Relaxed structures: Pn-3m SiC2N4(110) on P42/mnm SnO2(110)

1 cell of SiC2N4(110) on 3 of SnO2(110), with [001] along [1-10]; the film is strained by +2.4% and +1.2% in the plane and −2.4% along its normal. The learned potential PET-MAD placed the film on the substrate, for up to three pairs of terminations. DFT then relaxed up to 6 Å on each side of the interface, with the rest of the substrate held and the rest of the film rigid, and the same atoms of each slab alone.

The interface (16 C, 32 N, 72 O, 8 Si and 36 Sn atoms), relaxed in r2SCAN+rVV10:
164
Lattice="0 6.7203 0 -9.6145 0 0 0 0 50.4" pbc="T T F"
O -6.411 0 6.542
O -3.206 0 6.542
O -0.001 0 6.542
O -8.012 2.111 7.715
O -4.807 2.111 7.715
O -1.602 2.111 7.715
O -8.013 4.6 7.713
O -4.808 4.6 7.713
O -1.603 4.6 7.713
Sn -8.012 6.716 7.707
Sn -4.808 6.716 7.707
Sn -1.603 6.716 7.707
Sn -6.411 3.356 7.978
Sn -3.206 3.356 7.978
Sn -0.001 3.356 7.978
O -9.613 6.716 9.155
O -6.408 6.716 9.155
O -3.203 6.716 9.155
O -6.41 3.359 9.971
O -3.205 3.359 9.971
O -0.001 3.359 9.971
O -8.012 1.313 11.248
O -4.807 1.313 11.248
O -1.602 1.313 11.248
O -8.012 5.403 11.249
O -4.807 5.403 11.249
O -1.603 5.403 11.249
Sn -6.41 6.718 11.201
Sn -3.205 6.718 11.201
Sn 0 6.718 11.201
Sn -8.012 3.358 11.291
Sn -4.808 3.358 11.291
Sn -1.603 3.358 11.291
O -6.41 3.36 12.547
O -3.205 3.36 12.547
O 0 3.36 12.547
O -6.41 0 13.295
O -3.205 0 13.295
O 0 0 13.295
Sn -8.012 0 14.601
Sn -4.807 0 14.601
Sn -1.602 0 14.601
O -8.012 2.054 14.601
O -4.807 2.054 14.601
O -1.602 2.054 14.601
Sn -6.41 3.36 14.601
Sn -3.205 3.36 14.601
Sn 0 3.36 14.601
O -8.012 4.666 14.601
O -4.807 4.666 14.601
O -1.602 4.666 14.601
O -6.41 0 15.907
O -3.205 0 15.907
O 0 0 15.907
O -6.41 3.36 16.655
O -3.205 3.36 16.655
O 0 3.36 16.655
Sn -6.41 0 17.962
Sn -3.205 0 17.962
Sn 0 0 17.962
O -8.012 1.306 17.962
O -4.807 1.306 17.962
O -1.602 1.306 17.962
Sn -8.012 3.36 17.962
Sn -4.807 3.36 17.962
Sn -1.602 3.36 17.962
O -8.012 5.414 17.962
O -4.807 5.414 17.962
O -1.602 5.414 17.962
O -6.41 3.36 19.268
O -3.205 3.36 19.268
O 0 3.36 19.268
O -6.41 0 20.016
O -3.205 0 20.016
O 0 0 20.016
O -8.017 2.007 21.305
O -4.785 2.018 21.345
O -1.61 2.015 21.339
Sn -9.612 3.323 21.34
Sn -6.411 3.323 21.326
O -8.015 4.639 21.299
O -4.789 4.632 21.343
O -1.607 4.63 21.32
Sn -8.007 6.683 21.325
Sn -4.811 6.686 21.296
Sn -1.595 6.682 21.256
Sn -3.195 3.327 21.355
O -3.17 6.636 22.57
O -0.036 6.644 22.604
O -6.388 6.652 22.636
O -6.429 3.293 23.341
O -0.018 3.308 23.38
O -3.163 3.315 23.493
Sn -3.179 6.62 24.546
O -8.057 1.189 24.644
O -4.724 1.195 24.605
Sn -9.593 6.598 24.612
Sn -4.865 3.257 24.705
O -8.014 5.347 24.66
Sn -6.373 6.647 24.69
O -1.591 1.151 24.833
Sn -1.548 3.246 24.798
Sn -8.033 3.264 24.797
O -4.718 5.336 24.786
O -1.616 5.348 24.908
O -6.405 3.278 25.93
O -0.012 3.261 26.028
O -3.266 3.034 26.155
N -6.305 0.196 26.752
C -7.39 6.61 27.17
N -8.518 6.263 27.561
Si -3.39 2.844 27.794
N -2.839 1.307 28.333
N -4.948 3.045 28.361
C -6.003 3.613 28.498
N -2.439 4.071 28.477
N -7.069 4.111 28.733
C -1.27 4.189 28.766
Si -8.345 5.18 28.889
N -0.141 4.322 29.153
C -2.759 0.786 29.436
N -8.021 6.171 30.244
C -7.788 0.623 30.415
N -2.632 0.255 30.51
N -7.534 1.794 30.594
Si -7.484 2.821 31.928
N -6.078 3.747 31.925
C -5.093 4.434 31.932
C -0.282 4.43 31.931
N -1.334 5.012 31.916
N -4.09 5.104 31.931
Si -2.692 6.039 31.928
N -8.845 3.844 31.951
N -2.744 0.336 33.267
N -7.414 1.786 33.258
C -7.494 1.063 34.217
C -2.695 1.073 34.215
N -7.575 0.346 35.179
N -2.639 1.819 35.16
Si -2.677 2.821 36.512
N -1.271 3.747 36.508
N -4.037 3.844 36.534
C -5.089 4.43 36.515
C -0.285 4.434 36.515
N -6.141 5.012 36.499
N -8.897 5.104 36.515
Si -7.499 6.039 36.511
N -2.607 1.786 37.841
N -7.552 0.336 37.85
C -2.782 0.719 38.359
C -7.955 1.213 38.527
N -2.921 6.343 38.866
N -8.451 2.107 39.22
N -6.057 3.3 40.05
Si -7.686 3.354 39.994
C -5.071 4.006 40.333
N -4.087 4.607 40.549
Si -2.853 5.814 40.489
C -0.213 4.693 40.635
N -1.367 4.908 40.599
N -8.588 4.523 40.713
N -2.99 0.256 41.58
C -2.834 1.152 42.454
N -2.701 2.009 43.26

The strained slab of Pn-3m SiC2N4(110) alone (16 C, 32 N and 8 Si atoms), relaxed in r2SCAN+rVV10:
56
Lattice="0 6.7203 0 -9.6145 0 0 0 0 30.24" pbc="T T F"
C -4.406 0.184 7.083
N -3.374 0.87 7.06
N -0.634 2.883 7.142
N -8.142 4.185 7.137
N -5.442 6.221 7.069
C -9.194 3.534 7.157
Si -2.142 2.073 7.713
Si -6.638 5.008 7.726
C -4.386 3.544 8.042
N -3.184 3.379 8.055
N -5.588 3.709 8.069
N -1.548 1.247 9.065
N -7.248 5.782 9.096
C -7.196 0.066 9.769
C -1.937 0.33 9.76
N -7.205 1.059 10.443
N -2.3 6.136 10.447
Si -7.131 1.98 11.848
N -5.725 2.906 11.845
N -0.981 4.172 11.836
Si -2.339 5.199 11.848
N -8.492 3.004 11.871
C -9.543 3.59 11.851
C -4.74 3.594 11.852
N -3.737 4.263 11.851
N -7.061 0.945 13.178
N -2.391 6.215 13.187
C -7.141 0.223 14.137
C -2.342 0.233 14.135
N -2.287 0.978 15.08
N -7.222 6.226 15.099
Si -2.324 1.98 16.432
N -0.918 2.906 16.428
C -9.547 3.594 16.435
C -4.736 3.59 16.434
N -5.788 4.172 16.419
N -8.544 4.263 16.434
Si -7.146 5.199 16.431
N -3.685 3.004 16.454
N -2.254 0.945 17.761
N -7.199 6.215 17.77
C -2.429 6.599 18.279
C -7.602 0.373 18.447
N -2.568 5.502 18.786
N -8.098 1.266 19.14
Si -7.333 2.514 19.914
N -5.704 2.46 19.97
C -4.718 3.165 20.253
Si -2.5 4.973 20.409
N -3.734 3.767 20.469
N -1.015 4.068 20.519
N -8.235 3.683 20.633
C -9.475 3.853 20.555
N -2.637 6.136 21.5
C -2.481 0.311 22.374
N -2.348 1.169 23.18
